Relaxed surfaces of TmFeRh2 (Fm-3m)

Miller indices refer to the conventional cell with roughly a = 6.4 Å. A slab's termination, or an adsorbate's site, needn't be the most stable one. Unless it was free, the lattice is the bulk crystal's, which may come from another functional.

A (110) slab (5 Fe, 10 Rh and 5 Tm atoms, net moment 20.4 μB), relaxed in r2SCAN:
20
Lattice="4.4841 0 0 0 6.3414 0 0 0 24.2682" pbc="T T F"
Tm 0 0 7.371
Rh 2.242 1.683 7.843
Fe 0 3.171 7.773
Rh 2.242 4.658 7.843
Fe 2.242 0 9.765
Rh 0 1.51 9.851
Rh 0 4.832 9.851
Tm 2.242 3.171 9.985
Tm 0 0 12.134
Rh 2.242 1.542 12.134
Fe 0 3.171 12.134
Rh 2.242 4.8 12.134
Tm 2.242 3.171 14.283
Rh 0 1.51 14.417
Rh 0 4.832 14.417
Fe 2.242 0 14.503
Rh 2.242 1.683 16.425
Rh 2.242 4.658 16.425
Fe 0 3.171 16.495
Tm 0 0 16.897

A (331) slab (16 Fe, 32 Rh and 16 Tm atoms, net moment 67.3 μB), relaxed in r2SCAN:
64
Lattice="4.4841 0 0 0 19.5456 0 0 0 26.9386" pbc="T T F"
Tm 0 19.452 7.682
Rh 0 8.089 8.299
Rh 2.242 17.944 8.28
Fe 0 16.465 8.512
Fe 2.242 6.742 8.597
Tm 2.242 3.573 8.791
Tm 0 13.304 8.792
Rh 0 5.268 8.942
Rh 2.242 15.049 8.898
Rh 0 2.004 9.522
Rh 2.242 11.759 9.571
Fe 2.242 0.532 9.753
Fe 0 10.253 9.769
Rh 2.242 8.845 10.074
Rh 0 18.549 10.214
Tm 0 7.249 10.7
Tm 2.242 16.965 10.693
Rh 2.242 5.569 10.928
Rh 0 15.33 10.888
Fe 2.242 13.829 11.131
Fe 0 4.113 11.18
Rh 2.242 2.645 11.536
Rh 0 12.402 11.522
Tm 0 1.055 11.992
Tm 2.242 10.812 11.974
Rh 2.242 19.054 12.425
Rh 0 9.294 12.451
Fe 2.242 7.725 12.763
Fe 0 17.476 12.802
Rh 0 6.152 13.17
Rh 2.242 15.916 13.176
Tm 0 14.385 13.443
Tm 2.242 4.646 13.496
Rh 0 3.116 13.762
Rh 2.242 12.88 13.769
Fe 2.242 1.555 14.136
Fe 0 11.307 14.175
Rh 2.242 9.737 14.488
Rh 0 19.523 14.514
Tm 2.242 17.976 14.947
Tm 0 8.219 14.964
Rh 2.242 6.629 15.417
Rh 0 16.387 15.403
Fe 0 5.202 15.808
Fe 2.242 14.918 15.758
Rh 0 13.463 16.01
Rh 2.242 3.701 16.051
Tm 0 2.067 16.246
Tm 2.242 11.782 16.238
Rh 2.242 0.482 16.724
Rh 0 10.186 16.865
Fe 2.242 8.778 17.169
Fe 0 18.5 17.185
Rh 0 7.272 17.368
Rh 2.242 17.027 17.416
Rh 0 3.982 18.04
Rh 2.242 13.763 17.997
Tm 2.242 5.727 18.147
Tm 0 15.458 18.147
Fe 0 12.289 18.341
Fe 2.242 2.566 18.427
Rh 2.242 10.943 18.64
Rh 0 1.088 18.659
Tm 2.242 19.125 19.257

A (311) slab (12 Fe, 24 Rh and 12 Tm atoms, net moment 50.6 μB), relaxed in r2SCAN:
48
Lattice="7.7667 0 0 2.5889 8.5864 0 0 0 26.7721" pbc="T T F"
Fe 2.339 4.01 7.874
Rh 6.293 0.47 8.378
Tm 3.769 1.127 8.472
Rh 7.785 4.711 8.506
Tm 5.202 5.538 8.457
Rh 1.32 2.182 9.192
Rh 2.569 6.077 9.202
Fe 6.457 2.747 9.494
Fe 7.809 7.048 9.509
Rh 3.929 3.512 9.951
Rh 5.335 7.762 10.129
Tm 2.714 8.583 10.31
Tm 9.051 4.323 10.734
Rh 5.171 0.801 10.954
Rh 6.38 5.098 10.958
Fe 2.621 1.55 11.398
Fe 3.92 5.873 11.418
Rh 9.111 6.756 11.944
Rh 7.768 2.267 11.983
Tm 5.185 3.142 12.385
Tm 6.503 7.392 12.465
Rh 3.884 8.212 12.855
Rh 2.616 3.878 13.005
Fe 6.51 0.41 13.281
Fe 7.729 4.664 13.491
Rh 3.856 1.196 13.767
Rh 5.177 5.449 13.917
Tm 2.558 6.269 14.307
Tm 1.287 1.931 14.387
Rh 6.471 2.806 14.789
Rh 7.717 6.904 14.828
Fe 3.851 3.524 15.374
Fe 5.142 7.787 15.354
Rh 1.301 4.272 15.818
Rh 2.681 8.562 15.814
Tm 5.188 0.751 16.038
Tm 6.347 5.077 16.462
Rh 3.726 5.898 16.643
Rh 2.544 1.562 16.821
Fe 7.782 2.326 17.278
Fe 9.018 6.612 17.263
Rh 5.152 2.892 17.58
Rh 6.492 7.583 17.57
Rh 6.454 0.363 18.266
Tm 2.703 3.947 18.3
Tm 3.859 8.122 18.315
Rh 7.946 4.604 18.394
Fe 4.133 1.064 18.898

A (100) slab (8 Fe, 16 Rh and 8 Tm atoms, net moment 35.4 μB), relaxed in r2SCAN:
32
Lattice="6.3414 0 0 0 6.3414 0 0 0 27.9829" pbc="T T F"
Rh 1.585 1.585 7.986
Rh 1.585 4.756 7.986
Tm 6.083 0 8.988
Tm 3.43 3.171 8.988
Fe 2.998 0 9.325
Fe 0.172 3.171 9.325
Rh 1.585 1.585 10.841
Rh 4.756 1.585 10.808
Rh 1.585 4.756 10.841
Rh 4.756 4.756 10.808
Fe 0.027 0 12.329
Fe 3.144 3.171 12.329
Tm 3.189 0 12.422
Tm 6.323 3.171 12.422
Rh 1.585 1.585 13.966
Rh 4.756 1.585 14.017
Rh 1.585 4.756 13.966
Rh 4.756 4.756 14.017
Tm 0.019 0 15.561
Tm 3.152 3.171 15.561
Fe 3.197 0 15.654
Fe 6.315 3.171 15.654
Rh 4.756 1.585 17.142
Rh 4.756 4.756 17.142
Rh 1.585 1.585 17.175
Rh 1.585 4.756 17.175
Fe 6.169 0 18.658
Fe 3.343 3.171 18.658
Tm 2.912 0 18.995
Tm 0.259 3.171 18.995
Rh 4.756 1.585 19.997
Rh 4.756 4.756 19.997
